Relaxed structures: P6/mmm VB2(10-11) on P63/mmc WB2(0001)

4 cells of VB2(10-11) on 6 of WB2(0001), with [1-210] along [11-20]; the film is strained by +0.7% and −1.6% in the plane and +0.4% along its normal. The learned potential PET-MAD placed the film on the substrate, for up to three pairs of terminations. DFT then relaxed up to 6 Å on each side of the interface, with the rest of the substrate held and the rest of the film rigid, and the same atoms of each slab alone.

The interface (96 B, 24 V and 24 W atoms), relaxed in r2SCAN+rVV10:
144
Lattice="3.0059 0 0 0 15.6189 0 0 0 38.4" pbc="T T F"
B 0.001 1.734 6.891
B 1.505 2.602 6.904
B 1.504 4.337 6.891
B 0.002 5.205 6.904
B 0.001 6.94 6.891
B 1.505 7.808 6.904
B 1.504 9.543 6.891
B 0.002 10.411 6.904
B 0.001 12.146 6.891
B 1.505 13.014 6.904
B 1.504 14.749 6.891
B 0.002 15.617 6.904
W 1.506 0.869 8.47
W 0.003 3.472 8.47
W 1.506 6.075 8.47
W 0.003 8.678 8.47
W 1.506 11.281 8.47
W 0.003 13.884 8.47
B 0 1.735 10.058
B 1.503 4.338 10.058
B 0 6.941 10.058
B 1.503 9.544 10.058
B 0 12.147 10.058
B 1.503 14.75 10.058
B 1.503 0.865 10.708
B 0 3.468 10.708
B 1.503 6.071 10.708
B 0 8.674 10.708
B 1.503 11.277 10.708
B 0 13.881 10.708
W 0 1.735 12.269
W 1.503 4.339 12.269
W 0 6.942 12.269
W 1.503 9.545 12.269
W 0 12.148 12.269
W 1.503 14.751 12.269
B 0 0 13.862
B 1.503 0.868 13.862
B 1.503 2.603 13.862
B 0 3.471 13.862
B 0 5.206 13.862
B 1.503 6.074 13.862
B 1.503 7.809 13.862
B 0 8.677 13.862
B 0 10.413 13.862
B 1.503 11.28 13.862
B 1.503 13.016 13.862
B 0 13.883 13.862
W 1.503 9.549 15.407
W 0 12.148 15.4
W 1.503 14.754 15.432
W 3.006 1.748 15.464
W 1.502 4.353 15.532
W 3.006 6.929 15.476
B 1.502 0.858 17.029
B 3.005 8.683 16.996
B 1.503 11.3 16.973
B 3.005 13.854 16.995
B 3.005 3.48 17.145
B 1.502 6.094 17.127
B 1.502 9.565 17.595
B 3.006 12.117 17.631
B 1.502 14.704 17.624
B 3.005 1.722 17.739
B 3.005 7.007 17.733
B 1.502 4.358 17.81
W 1.503 11.251 19.119
W 1.502 0.695 19.189
W 3.005 8.859 19.152
W 3.005 13.845 19.203
W 3.005 3.399 19.381
W 1.502 6.231 19.359
B 1.502 14.487 20.827
B 1.502 2.133 20.927
B 1.502 9.695 20.878
B 3.004 5.771 21.037
B 3.004 10.429 21.387
B 3.004 13.823 21.401
V 3.004 0.393 21.474
V 3.004 8.039 21.535
V 1.501 12.24 21.482
V 1.502 4.24 21.605
B 3.004 2.614 21.703
B 1.501 6.4 21.719
B 3.004 11.457 22.961
B 1.501 15.367 23.045
B 3.004 3.645 23.102
B 1.501 7.535 23.065
V 1.501 9.772 23.309
V 1.501 1.969 23.392
V 3.004 5.866 23.402
V 3.004 13.715 23.495
B 3.004 0.3 23.707
B 3.004 8.108 23.714
B 1.501 12.017 23.668
B 1.501 4.194 23.769
B 3.004 1.413 25.029
B 1.501 5.324 25.044
B 3.004 9.24 25
B 1.501 13.121 25.015
V 3.004 11.442 25.345
V 3.004 3.636 25.377
V 1.501 7.557 25.363
V 1.501 15.364 25.368
B 1.501 1.968 25.678
B 3.004 5.873 25.678
B 1.501 9.778 25.678
B 3.004 13.682 25.678
B 1.501 3.077 26.992
B 3.003 6.981 26.992
B 1.501 10.886 26.992
B 3.003 14.791 26.992
V 3.004 1.399 27.318
V 1.501 5.304 27.318
V 3.004 9.209 27.318
V 1.501 13.113 27.318
B 3.003 3.62 27.638
B 1.5 7.525 27.638
B 3.003 11.429 27.638
B 1.5 15.334 27.638
B 1.5 0.817 28.955
B 3.002 4.721 28.955
B 1.5 8.626 28.955
B 3.002 12.531 28.955
V 1.5 3.046 29.243
V 3.003 6.951 29.243
V 1.5 10.856 29.243
V 3.003 14.761 29.243
B 3.002 1.373 29.616
B 1.5 5.278 29.616
B 3.002 9.183 29.616
B 1.5 13.087 29.616
V 1.499 0.737 31.118
B 3.002 2.414 31.125
V 3.002 4.641 31.118
B 1.498 6.319 31.125
V 1.499 8.546 31.118
B 3.002 10.224 31.125
V 3.002 12.451 31.118
B 1.498 14.129 31.125
B 1.5 3.038 31.543
B 3.002 6.943 31.543
B 1.5 10.848 31.543
B 3.002 14.753 31.543

The strained slab of P6/mmm VB2(10-11) alone (48 B and 24 V atoms), relaxed in r2SCAN+rVV10:
72
Lattice="3.0059 0 0 0 15.6189 0 0 0 24" pbc="T T F"
B 1.498 1.99 6.799
B 3.001 5.895 6.799
B 1.498 9.8 6.799
B 3.001 13.704 6.799
V 3.001 0.371 7.214
B 3.001 2.607 7.164
V 1.498 4.276 7.214
B 1.498 6.512 7.164
V 3.001 8.181 7.214
B 3.001 10.417 7.164
V 1.498 12.085 7.214
B 1.498 14.321 7.164
B 3.001 3.641 8.702
B 1.498 7.546 8.702
B 3.001 11.451 8.702
B 1.498 15.356 8.702
V 1.498 1.974 9.083
V 3.001 5.879 9.083
V 1.498 9.784 9.083
V 3.001 13.688 9.083
B 3.001 0.302 9.379
B 1.498 4.207 9.379
B 3.001 8.112 9.379
B 1.498 12.016 9.379
B 3.001 1.415 10.689
B 1.498 5.32 10.689
B 3.001 9.224 10.689
B 1.498 13.129 10.689
V 3.001 3.643 11.027
V 1.498 7.548 11.027
V 3.001 11.453 11.027
V 1.498 15.357 11.027
B 1.498 1.969 11.34
B 3.001 5.873 11.34
B 1.498 9.778 11.34
B 3.001 13.683 11.34
B 1.498 3.077 12.653
B 3 6.982 12.653
B 1.498 10.887 12.653
B 3 14.792 12.653
V 3.001 1.4 12.98
V 1.498 5.305 12.98
V 3.001 9.209 12.98
V 1.498 13.114 12.98
B 3 3.621 13.3
B 1.497 7.525 13.3
B 3 11.43 13.3
B 1.497 15.335 13.3
B 1.496 0.817 14.617
B 2.999 4.722 14.617
B 1.496 8.627 14.617
B 2.999 12.531 14.617
V 1.497 3.047 14.905
V 3 6.952 14.905
V 1.497 10.857 14.905
V 3 14.761 14.905
B 2.999 1.374 15.278
B 1.496 5.279 15.278
B 2.999 9.183 15.278
B 1.496 13.088 15.278
V 1.496 0.737 16.78
B 2.998 2.415 16.786
V 2.999 4.642 16.78
B 1.495 6.32 16.786
V 1.496 8.547 16.78
B 2.998 10.225 16.786
V 2.999 12.451 16.78
B 1.495 14.129 16.786
B 1.496 3.039 17.205
B 2.999 6.944 17.205
B 1.496 10.849 17.205
B 2.999 14.753 17.205
